Relaxed surfaces of ScInTe2 (R-3m)

Miller indices refer to the conventional cell with roughly a = 4.2 Å, c = 24.0 Å. A slab's termination, or an adsorbate's site, needn't be the most stable one. Unless it was free, the lattice is the bulk crystal's, which may come from another functional.

A (0001) slab (2 In, 2 Sc and 4 Te atoms), relaxed in r2SCAN+rVV10 with the first 3 atoms held:
8
Lattice="4.1982 0 0 -2.0991 3.6358 0 0 0 28.4072" pbc="T T F"
Sc 2.099 1.212 11.395
Te 0 0 13.067
In 0 2.424 15.34
In 0 0 7.55
Te 0 2.424 9.632
Te 2.099 1.212 17.283
Sc 0 0 19.135
Te 0 2.424 20.622
